Relaxed structures: I4/m Ta4N5(100) on R-3m RbSmSe2(11-20)

4 cells of Ta4N5(100) on 2 of RbSmSe2(11-20), with [001] along [1-10-1]; the film is strained by +3.7% and −3.0% in the plane and −0.1% along its normal. The learned potential PET-MAD placed the film on the substrate, for up to three pairs of terminations. DFT then relaxed up to 6 Å on each side of the interface, with the rest of the substrate held and the rest of the film rigid, and the same atoms of each slab alone.

The interface (80 N, 18 Rb, 36 Se, 18 Sm and 64 Ta atoms), relaxed in r2SCAN+rVV10:
216
Lattice="2.4762 7.9088 0 -12.3812 7.9088 0 0 0 46.08" pbc="T T F"
Rb -12.379 7.912 6.922
Rb -4.95 7.912 6.922
Se -7.628 5.393 7.145
Se -0.199 5.393 7.145
Se -9.698 10.423 7.146
Se -2.269 10.423 7.146
Sm -2.473 3.957 7.641
Sm -7.425 11.865 7.641
Sm -6.188 3.955 9.137
Sm -11.14 11.864 9.137
Rb -8.664 7.907 9.197
Rb -1.235 7.907 9.197
Se -1.169 2.309 9.371
Se -3.781 5.601 9.369
Se -6.122 10.218 9.371
Se -8.734 13.51 9.369
Se -7.44 5.471 11.388
Se -0.011 5.471 11.388
Rb -12.377 7.908 11.439
Rb -4.948 7.908 11.439
Se -9.892 10.346 11.387
Se -2.463 10.346 11.387
Sm -2.475 3.956 11.494
Sm -7.428 11.865 11.494
Se -1.238 2.362 13.483
Sm -6.191 3.954 13.483
Sm 1.238 3.954 13.483
Se -3.714 5.546 13.483
Rb -8.667 7.909 13.483
Rb -1.238 7.909 13.483
Se -6.191 10.271 13.483
Se -8.667 13.455 13.483
Rb 0 0 15.627
Sm -2.476 3.954 15.627
Se -7.429 5.546 15.627
Se 0 5.546 15.627
Rb -4.953 7.909 15.627
Se -9.905 10.271 15.627
Se -2.476 10.271 15.627
Sm -7.429 11.863 15.627
Se -1.238 2.362 17.772
Sm -6.191 3.954 17.772
Sm 1.238 3.954 17.772
Se -3.714 5.546 17.772
Rb -8.667 7.909 17.772
Rb -1.238 7.909 17.772
Se -6.191 10.271 17.772
Se -8.667 13.455 17.772
Rb -4.993 7.857 19.765
Se -9.894 10.209 19.812
Sm -2.453 3.977 19.891
Se -2.454 10.227 19.881
Sm -7.439 11.828 19.904
Se -7.471 5.527 19.984
Se 0.031 5.537 19.98
Rb -9.801 15.732 20.089
Se -6.13 10.092 21.835
Se -3.808 5.632 21.931
Sm -11.105 11.6 21.913
Sm -3.659 11.713 21.943
Se -1.289 2.421 22.028
Rb -1.223 7.919 22.215
Se -8.742 13.149 22.273
Rb -8.515 7.096 22.925
Se -10.21 9.672 23.818
Rb -4.869 8.031 23.982
Se -2.307 10.511 24.04
Sm -7.773 10.981 24.018
Sm -2.399 4.244 24.076
Rb 1.988 8.071 24.311
Se -0.267 5.944 24.994
Se -5.582 12.407 25.073
N -3.086 4.848 26.267
N -9.776 7.014 26.37
N -1.685 8.764 26.438
N -8.522 10.934 26.359
Ta -2.304 6.814 26.549
Ta -9.226 8.953 26.455
Ta -3.728 2.815 26.55
Ta -7.836 12.948 26.582
N -4.338 7.472 26.707
N -11.166 9.494 26.827
N -9.822 13.463 26.818
N -3.091 11.434 27.04
Ta -4.818 5.45 27.327
Ta -10.467 11.48 27.295
Ta -11.668 7.489 27.392
Ta -3.578 9.394 27.357
Ta 0.542 6.035 27.563
Ta -5.155 12.083 27.586
Ta -0.578 2.073 27.746
N -0.189 4.111 27.74
N -6.854 6.106 27.719
Ta -6.097 8.051 27.704
N 1.052 8.069 27.668
N -5.659 10.072 27.662
Ta -2.204 4.699 28.333
Ta -8.837 6.658 28.294
N -8.188 8.662 28.282
Ta -7.64 10.691 28.278
N -2.652 2.649 28.384
Ta -0.987 8.625 28.434
N -1.404 6.619 28.472
N -7.097 12.644 28.536
N -9.664 11.201 29.09
N -4.142 5.241 29.153
N -10.881 7.286 29.154
N -2.895 9.221 29.192
Ta 0.782 3.873 29.727
N -0.209 2.002 29.82
Ta -6.055 5.843 29.798
N 1.034 5.934 29.809
Ta 1.973 7.807 29.753
N -5.798 7.924 29.805
Ta -4.832 9.799 29.768
N -4.529 11.877 29.797
N -1.436 4.478 30.394
N -8.226 6.496 30.398
N -6.985 10.423 30.384
N -0.143 8.43 30.459
Ta -2.138 2.524 30.636
Ta -0.899 6.484 30.631
Ta -6.469 12.437 30.61
Ta -7.697 8.485 30.652
Ta -9.06 11.035 31.02
Ta -3.481 5.099 31.065
Ta -10.304 7.088 31.051
Ta -2.205 9.03 31.102
N -4.18 3.142 31.246
N -2.96 7.09 31.241
N -9.758 9.083 31.238
N -8.517 13.034 31.24
Ta 0.49 1.799 31.856
N -5.42 5.668 31.9
Ta 1.728 5.753 31.856
Ta -5.082 7.731 31.856
N -4.182 9.623 31.9
N -10.991 11.6 31.9
Ta -3.844 11.685 31.856
N -9.753 15.554 31.9
N -1.382 2.325 32.549
N -0.144 6.28 32.549
N -6.953 8.257 32.549
N -5.715 12.211 32.549
Ta -3.258 2.857 33.238
N -2.927 4.925 33.202
Ta -2.02 6.812 33.238
N -9.737 6.902 33.202
Ta -8.83 8.789 33.238
N -1.689 8.879 33.202
N -8.499 10.857 33.202
Ta -7.592 12.743 33.238
N -5.423 3.506 33.846
N -4.185 7.46 33.846
N -10.994 9.438 33.846
N -9.756 13.392 33.846
Ta -4.909 5.507 34.036
Ta -3.671 9.461 34.036
Ta -10.481 11.438 34.036
Ta -9.243 15.393 34.036
Ta -0.665 2.119 34.522
Ta 0.573 6.074 34.522
Ta -6.237 8.051 34.522
Ta -4.998 12.005 34.522
N -0.141 4.124 34.585
N -6.95 6.101 34.585
N 1.097 8.079 34.585
N -5.712 10.056 34.585
Ta -2.168 4.717 35.23
Ta -8.978 6.695 35.23
Ta -0.93 8.672 35.23
Ta -7.74 10.649 35.23
N -2.618 2.691 35.321
N -1.38 6.645 35.321
N -8.19 8.623 35.321
N -6.951 12.577 35.321
N -4.108 5.27 35.944
N -10.918 7.247 35.944
N -2.87 9.224 35.944
N -9.68 11.201 35.944
Ta 0.793 3.85 36.613
Ta -6.017 5.827 36.613
Ta 2.031 7.804 36.613
Ta -4.778 9.781 36.613
N -0.12 1.962 36.718
N 1.118 5.917 36.718
N -5.692 7.894 36.718
N -4.454 11.848 36.718
N -1.399 4.492 37.299
N -8.209 6.47 37.299
N -0.161 8.447 37.299
N -6.971 10.424 37.299
Ta -3.449 5.083 37.772
Ta -10.259 7.061 37.772
Ta -2.211 9.038 37.772
Ta -9.021 11.015 37.772
Ta -2.028 2.514 37.852
Ta -0.79 6.468 37.852
Ta -7.6 8.446 37.852
Ta -6.362 12.4 37.852
N -3.994 3.076 38.322
N -2.756 7.03 38.322
N -9.566 9.007 38.322
N -8.328 12.962 38.322
Ta -4.849 7.658 38.555
Ta -11.659 9.635 38.555
Ta -3.611 11.612 38.555
Ta -10.421 13.589 38.555
N -5.274 5.619 38.683
N -4.036 9.573 38.683
N -10.846 11.551 38.683
N -9.608 15.505 38.683
N -0.987 2.238 39.354
N 0.251 6.193 39.354
N -6.559 8.17 39.354
N -5.321 12.124 39.354

The strained slab of I4/m Ta4N5(100) alone (80 N and 64 Ta atoms), relaxed in r2SCAN+rVV10:
144
Lattice="2.4762 7.9088 0 -12.3812 7.9088 0 0 0 26.88" pbc="T T F"
N -9.574 6.837 6.945
N -8.335 10.791 6.942
N -2.805 4.87 6.985
N -1.566 8.824 6.984
Ta -3.403 2.893 7.235
Ta -2.164 6.849 7.235
Ta -8.956 8.819 7.213
Ta -7.719 12.773 7.213
N -5.41 3.47 7.37
N -4.172 7.425 7.37
N -10.984 9.406 7.358
N -9.745 13.361 7.358
Ta -4.719 5.421 7.917
Ta -11.456 7.383 7.886
Ta -3.48 9.375 7.917
Ta -10.217 11.337 7.885
N 0.103 4.028 8.216
N 1.339 7.983 8.223
Ta -0.483 2.04 8.322
N -6.819 6.039 8.28
Ta 0.756 5.992 8.321
Ta -5.98 7.95 8.318
N -5.582 9.994 8.281
Ta -4.742 11.904 8.318
Ta -1.84 4.587 8.883
Ta -8.793 6.606 8.942
Ta -0.604 8.543 8.884
Ta -7.558 10.562 8.943
N -2.581 2.649 9.085
N -1.342 6.603 9.084
N -8.12 8.567 9.054
N -6.882 12.522 9.054
N -3.946 5.209 9.713
N -10.78 7.194 9.737
N -2.708 9.164 9.714
N -9.544 11.149 9.738
Ta 0.918 3.787 10.339
Ta -5.902 5.765 10.331
Ta 2.159 7.74 10.341
Ta -4.663 9.719 10.331
N -0.074 1.92 10.407
N 1.164 5.876 10.407
N -5.652 7.851 10.412
N -4.413 11.806 10.412
N -1.261 4.419 10.997
N -8.074 6.395 11.013
N -0.023 8.373 10.999
N -6.835 10.35 11.013
Ta -2.002 2.475 11.22
Ta -0.763 6.43 11.22
Ta -7.573 8.405 11.234
Ta -6.335 12.359 11.234
Ta -3.345 5.032 11.619
Ta -2.107 8.987 11.619
Ta -10.132 7.002 11.661
Ta -8.893 10.956 11.661
N -4.047 3.077 11.833
N -2.809 7.031 11.833
N -9.624 9.009 11.833
N -8.386 12.964 11.833
Ta -4.941 7.664 12.449
Ta -11.75 9.641 12.449
Ta -3.703 11.618 12.449
Ta -10.512 13.595 12.449
N -5.278 5.601 12.493
N -4.04 9.556 12.493
N -10.85 11.533 12.493
N -9.612 15.487 12.493
N -1.24 2.258 13.141
N -0.002 6.213 13.141
N -6.812 8.19 13.141
N -5.574 12.144 13.141
Ta -3.117 2.79 13.83
N -2.786 4.858 13.794
Ta -1.879 6.745 13.83
N -9.595 6.835 13.794
Ta -8.688 8.722 13.83
N -1.548 8.812 13.794
N -8.357 10.79 13.794
Ta -7.45 12.676 13.83
N -5.281 3.439 14.438
N -4.043 7.394 14.438
N -10.853 9.371 14.438
N -9.615 13.325 14.438
Ta -4.768 5.44 14.628
Ta -11.578 7.417 14.628
Ta -3.53 9.394 14.628
Ta -10.34 11.371 14.628
Ta -0.524 2.052 15.114
Ta 0.714 6.007 15.114
Ta -6.095 7.984 15.114
Ta -4.857 11.938 15.114
N 0.001 4.057 15.177
N -6.809 6.035 15.177
N 1.239 8.012 15.177
N -5.571 9.989 15.177
Ta -2.027 4.65 15.822
Ta -8.836 6.628 15.822
Ta -0.789 8.605 15.822
Ta -7.598 10.582 15.822
N -2.477 2.624 15.913
N -1.238 6.579 15.913
N -8.048 8.556 15.913
N -6.81 12.51 15.913
N -3.967 5.203 16.537
N -10.777 7.18 16.537
N -2.729 9.157 16.537
N -9.539 11.134 16.537
Ta 0.934 3.783 17.205
Ta -5.875 5.76 17.205
Ta 2.173 7.737 17.205
Ta -4.637 9.714 17.205
N 0.021 1.895 17.31
N 1.259 5.85 17.31
N -5.55 7.827 17.31
N -4.312 11.781 17.31
N -1.258 4.425 17.892
N -8.067 6.403 17.892
N -0.02 8.38 17.892
N -6.829 10.357 17.892
Ta -1.887 2.447 18.444
Ta -3.308 5.016 18.364
Ta -0.649 6.401 18.444
Ta -10.117 6.993 18.364
Ta -7.458 8.379 18.444
Ta -2.07 8.971 18.364
Ta -8.879 10.948 18.364
Ta -6.22 12.333 18.444
N -3.853 3.009 18.915
N -2.615 6.963 18.915
N -9.425 8.94 18.915
N -8.187 12.895 18.915
Ta -4.708 7.591 19.147
Ta -11.518 9.568 19.147
Ta -3.47 11.545 19.147
Ta -10.28 13.522 19.147
N -5.133 5.552 19.275
N -3.895 9.506 19.275
N -10.704 11.484 19.275
N -9.466 15.438 19.275
N -0.846 2.171 19.946
N 0.392 6.126 19.946
N -6.418 8.103 19.946
N -5.18 12.057 19.946

The interface (80 N, 18 Rb, 36 Se, 18 Sm and 64 Ta atoms), relaxed in r2SCAN+rVV10:
216
Lattice="2.4762 7.9088 0 -12.3812 7.9088 0 0 0 44.8" pbc="T T F"
Rb -12.379 7.912 6.534
Rb -4.95 7.912 6.534
Se -7.628 5.393 6.757
Se -0.199 5.393 6.757
Se -9.698 10.423 6.757
Se -2.269 10.423 6.757
Sm -2.473 3.957 7.252
Sm -7.425 11.865 7.252
Sm -6.188 3.955 8.749
Sm -11.14 11.864 8.749
Rb -8.664 7.907 8.808
Rb -1.235 7.907 8.808
Se -1.169 2.309 8.983
Se -3.781 5.601 8.98
Se -6.122 10.218 8.983
Se -8.734 13.51 8.98
Se -7.44 5.471 10.999
Se -0.011 5.471 10.999
Se -9.892 10.346 10.999
Se -2.463 10.346 10.999
Sm -2.475 3.956 11.106
Rb -12.377 7.908 11.051
Rb -4.948 7.908 11.051
Sm -7.428 11.865 11.106
Se -1.238 2.362 13.095
Sm -6.191 3.954 13.095
Sm 1.238 3.954 13.095
Se -3.714 5.546 13.095
Rb -8.667 7.909 13.095
Rb -1.238 7.909 13.095
Se -6.191 10.271 13.095
Se -8.667 13.455 13.095
Rb 0 0 15.239
Sm -2.476 3.954 15.239
Se -7.429 5.546 15.239
Se 0 5.546 15.239
Rb -4.953 7.909 15.239
Se -9.905 10.271 15.239
Se -2.476 10.271 15.239
Sm -7.429 11.863 15.239
Se -1.238 2.362 17.384
Sm -6.191 3.954 17.384
Sm 1.238 3.954 17.384
Se -3.714 5.546 17.384
Rb -8.667 7.909 17.384
Rb -1.238 7.909 17.384
Se -6.191 10.271 17.384
Se -8.667 13.455 17.384
Se -2.385 10.13 19.45
Rb 0.002 0.046 19.517
Sm -2.502 3.983 19.505
Se -0.012 5.601 19.525
Se -9.906 10.312 19.456
Sm -7.396 11.873 19.529
Se -7.349 5.41 19.643
Rb -4.897 7.842 19.672
Rb -8.767 7.945 21.322
Se -6.404 10.219 21.602
Sm -3.769 11.387 21.614
Sm -10.938 11.991 21.608
Se -1.146 2.625 21.711
Se -3.962 5.334 21.655
Se -8.506 13.538 21.742
Rb -0.802 8.004 21.804
Se -3.45 8.688 23.32
Sm -1.934 4.69 23.51
Se -9.833 10.199 23.458
Rb -0.016 0.289 23.629
Rb -6.632 7.644 23.901
Se 0.648 5.511 23.968
Sm -7.354 11.874 24.048
Se -4.425 11.951 24.245
N -0.896 7.999 25.416
N -2.3 3.919 25.534
N -9.07 5.951 25.494
N -7.622 10.022 25.463
Ta -2.74 8.489 25.631
N -9.044 12.473 25.945
N -3.509 6.588 26.085
N -10.317 8.486 26.089
Ta -9.679 10.434 26.072
N -2.284 10.428 26.142
Ta -8.348 14.424 26.297
Ta -4.117 4.526 26.356
N 0.677 3.131 26.466
N 1.963 7.186 26.514
N -4.839 9.085 26.586
Ta 1.46 5.112 26.806
N -6.002 5.206 26.817
Ta -4.162 11.045 26.84
Ta -0.001 7.703 27.007
Ta 0.263 1.155 27.068
Ta -1.199 3.705 27.06
Ta -8.035 5.712 27.056
Ta -5.297 7.118 27.068
Ta -6.806 9.704 27.074
N -0.63 5.721 27.501
N -7.41 7.702 27.516
N -6.203 11.66 27.521
N -1.869 1.75 27.555
N -3.193 4.296 28.146
Ta -2.762 6.381 28.146
N -1.869 8.233 28.123
N -8.685 10.214 28.073
Ta -8.483 12.272 28.111
N -7.447 14.168 28.109
Ta -9.655 8.378 28.179
Ta -1.617 10.262 28.17
N -3.51 10.842 28.8
N -10.353 12.835 28.793
N -4.7 6.96 28.902
N -11.557 8.897 28.927
N -0.671 3.577 29.431
N -7.467 5.535 29.453
Ta 0.174 5.483 29.504
N 0.589 7.508 29.483
N -6.216 9.512 29.486
Ta -5.358 11.403 29.512
Ta -1.139 1.541 29.583
Ta -6.709 7.483 29.588
N -7.501 12.027 30.111
N -3.145 2.129 30.205
N -1.878 6.08 30.187
N -8.697 8.063 30.181
Ta -2.602 4.134 30.274
Ta -9.41 6.098 30.302
Ta -1.363 8.078 30.29
Ta -8.169 10.076 30.298
Ta -2.72 10.63 30.743
Ta -9.536 12.616 30.733
Ta -3.92 6.684 30.758
Ta -10.713 8.646 30.791
N -4.659 4.726 30.955
N -3.421 8.68 30.955
N -10.23 10.657 30.955
N -8.992 14.612 30.955
N -0.347 1.333 31.602
Ta -0.009 3.396 31.558
N 0.891 5.287 31.602
Ta -6.819 5.373 31.558
N -5.918 7.265 31.602
Ta 1.229 7.35 31.558
Ta -5.581 9.327 31.558
N -4.68 11.219 31.602
N -1.881 3.922 32.25
N -8.69 5.899 32.25
N -0.643 7.876 32.25
N -7.452 9.853 32.25
Ta -3.757 4.454 32.939
N -3.426 6.522 32.904
Ta -2.519 8.408 32.939
N -10.236 8.499 32.904
Ta -9.329 10.385 32.939
N -2.188 10.476 32.904
N -8.997 12.453 32.904
Ta -8.091 14.34 32.939
N 0.909 3.115 33.534
N -5.9 5.092 33.534
N 2.147 7.069 33.534
N -4.662 9.046 33.534
Ta 0.158 1.173 33.732
Ta 1.397 5.127 33.732
Ta -5.413 7.104 33.732
Ta -4.175 11.059 33.732
Ta -1.109 3.705 34.176
Ta -7.919 5.682 34.176
Ta 0.129 7.659 34.176
Ta -6.68 9.637 34.176
N -1.893 1.775 34.344
N -0.655 5.73 34.344
N -7.464 7.707 34.344
N -6.226 11.662 34.344
N -3.095 4.281 34.98
Ta -2.733 6.335 34.976
N -1.857 8.236 34.98
Ta -9.543 8.312 34.976
N -8.666 10.213 34.98
Ta -1.495 10.29 34.976
Ta -8.305 12.267 34.976
N -7.428 14.167 34.98
N -4.666 6.885 35.641
N -11.475 8.862 35.641
N -3.428 10.839 35.641
N -10.237 12.816 35.641
Ta -1.016 1.523 36.37
N -0.519 3.538 36.357
N -7.328 5.515 36.357
Ta 0.222 5.478 36.37
Ta -6.588 7.455 36.37
N 0.72 7.493 36.357
N -6.09 9.47 36.357
Ta -5.35 11.409 36.37
Ta -2.674 4.144 36.971
Ta -9.484 6.121 36.971
Ta -1.436 8.098 36.971
Ta -8.246 10.076 36.971
N -3.101 2.112 37.13
N -1.863 6.067 37.13
N -8.672 8.044 37.13
N -7.434 11.998 37.13
Ta -3.94 6.682 37.474
Ta -10.75 8.659 37.474
Ta -2.702 10.636 37.474
Ta -9.512 12.613 37.474
N -4.455 4.672 37.94
N -3.216 8.627 37.94
N -10.026 10.604 37.94
N -8.788 14.558 37.94
Ta 0.408 3.28 38.156
Ta -6.401 5.257 38.156
Ta 1.646 7.234 38.156
Ta -5.163 9.211 38.156
N -0.252 1.316 38.431
N 0.986 5.27 38.431
N -5.824 7.247 38.431
N -4.586 11.202 38.431

The strained slab of I4/m Ta4N5(100) alone (80 N and 64 Ta atoms), relaxed in r2SCAN+rVV10:
144
Lattice="2.4762 7.9088 0 -12.3812 7.9088 0 0 0 26.88" pbc="T T F"
N -2.127 4.013 7.001
N -8.937 5.99 7.001
N -0.889 7.967 7.001
N -7.699 9.944 7.001
N -3.455 6.566 7.583
N -10.265 8.543 7.583
N -2.217 10.52 7.583
N -9.027 12.497 7.583
Ta -3.848 4.518 7.718
Ta -2.609 8.473 7.718
Ta -9.419 10.45 7.718
Ta -8.181 14.404 7.718
N 0.835 3.178 8.035
N -5.974 5.155 8.035
N 2.073 7.133 8.035
N -4.736 9.11 8.035
Ta 0.303 1.169 8.49
Ta -1.128 3.743 8.527
Ta 1.541 5.123 8.49
Ta -7.938 5.72 8.527
Ta -5.268 7.101 8.49
Ta 0.11 7.698 8.527
Ta -6.7 9.675 8.527
Ta -4.03 11.055 8.49
N -1.778 1.773 9.05
N -0.539 5.727 9.05
N -7.349 7.704 9.05
N -6.111 11.659 9.05
N -3.07 4.303 9.581
N -1.831 8.258 9.581
N -8.641 10.235 9.581
N -7.403 14.19 9.581
Ta -2.737 6.366 9.722
Ta -9.546 8.343 9.722
Ta -1.499 10.32 9.722
Ta -8.309 12.297 9.722
N -4.681 6.927 10.346
N -11.491 8.905 10.346
N -3.443 10.882 10.346
N -10.253 12.859 10.346
N -0.581 3.579 10.968
N -7.391 5.556 10.968
N 0.657 7.533 10.968
N -6.153 9.511 10.968
Ta -1.06 1.559 11.072
Ta 0.178 5.513 11.072
Ta -6.632 7.491 11.072
Ta -5.394 11.445 11.072
N -3.036 2.142 11.738
N -1.798 6.096 11.738
N -8.607 8.074 11.738
N -7.369 12.028 11.738
Ta -2.531 4.151 11.776
Ta -9.341 6.128 11.776
Ta -1.293 8.105 11.776
Ta -8.102 10.083 11.776
Ta -3.858 6.691 12.231
Ta -10.668 8.668 12.231
Ta -2.62 10.645 12.231
Ta -9.43 12.622 12.231
N -4.587 4.739 12.464
N -3.349 8.694 12.464
N -10.159 10.671 12.464
N -8.921 14.625 12.464
N -0.276 1.347 13.111
Ta 0.062 3.409 13.067
N 0.962 5.301 13.111
Ta -6.748 5.386 13.067
N -5.847 7.278 13.111
Ta 1.3 7.363 13.067
Ta -5.51 9.341 13.067
N -4.609 11.232 13.111
N -1.809 3.935 13.759
N -8.619 5.912 13.759
N -0.571 7.89 13.759
N -7.381 9.867 13.759
Ta -3.686 4.467 14.448
N -3.355 6.535 14.412
Ta -2.448 8.422 14.448
N -10.164 8.512 14.412
Ta -9.257 10.399 14.448
N -2.116 10.489 14.412
N -8.926 12.467 14.412
Ta -8.019 14.353 14.448
N 0.981 3.128 15.042
N -5.829 5.106 15.042
N 2.219 7.083 15.042
N -4.591 9.06 15.042
Ta 0.23 1.186 15.241
Ta 1.468 5.141 15.241
Ta -5.342 7.118 15.241
Ta -4.104 11.072 15.241
Ta -1.038 3.719 15.685
Ta -7.847 5.696 15.685
Ta 0.201 7.673 15.685
Ta -6.609 9.65 15.685
N -1.822 1.789 15.853
N -0.583 5.743 15.853
N -7.393 7.721 15.853
N -6.155 11.675 15.853
N -3.023 4.295 16.489
Ta -2.662 6.349 16.485
N -1.785 8.249 16.489
Ta -9.471 8.326 16.485
N -8.595 10.226 16.489
Ta -1.424 10.303 16.485
Ta -8.233 12.28 16.485
N -7.357 14.181 16.489
N -4.595 6.898 17.15
N -11.404 8.876 17.15
N -3.356 10.853 17.15
N -10.166 12.83 17.15
Ta -0.945 1.537 17.878
N -0.447 3.552 17.866
N -7.257 5.529 17.866
Ta 0.293 5.491 17.878
Ta -6.517 7.468 17.878
N 0.791 7.506 17.866
N -6.019 9.483 17.866
Ta -5.279 11.423 17.878
Ta -2.603 4.157 18.48
Ta -9.413 6.135 18.48
Ta -1.365 8.112 18.48
Ta -8.175 10.089 18.48
N -3.03 2.126 18.639
N -1.791 6.08 18.639
N -8.601 8.057 18.639
N -7.363 12.012 18.639
Ta -3.869 6.695 18.983
Ta -10.679 8.672 18.983
Ta -2.631 10.649 18.983
Ta -9.441 12.627 18.983
N -4.383 4.686 19.449
N -3.145 8.64 19.449
N -9.955 10.617 19.449
N -8.717 14.572 19.449
Ta 0.48 3.293 19.665
Ta -6.33 5.271 19.665
Ta 1.718 7.248 19.665
Ta -5.092 9.225 19.665
N -0.181 1.329 19.94
N 1.057 5.284 19.94
N -5.753 7.261 19.94
N -4.515 11.215 19.94
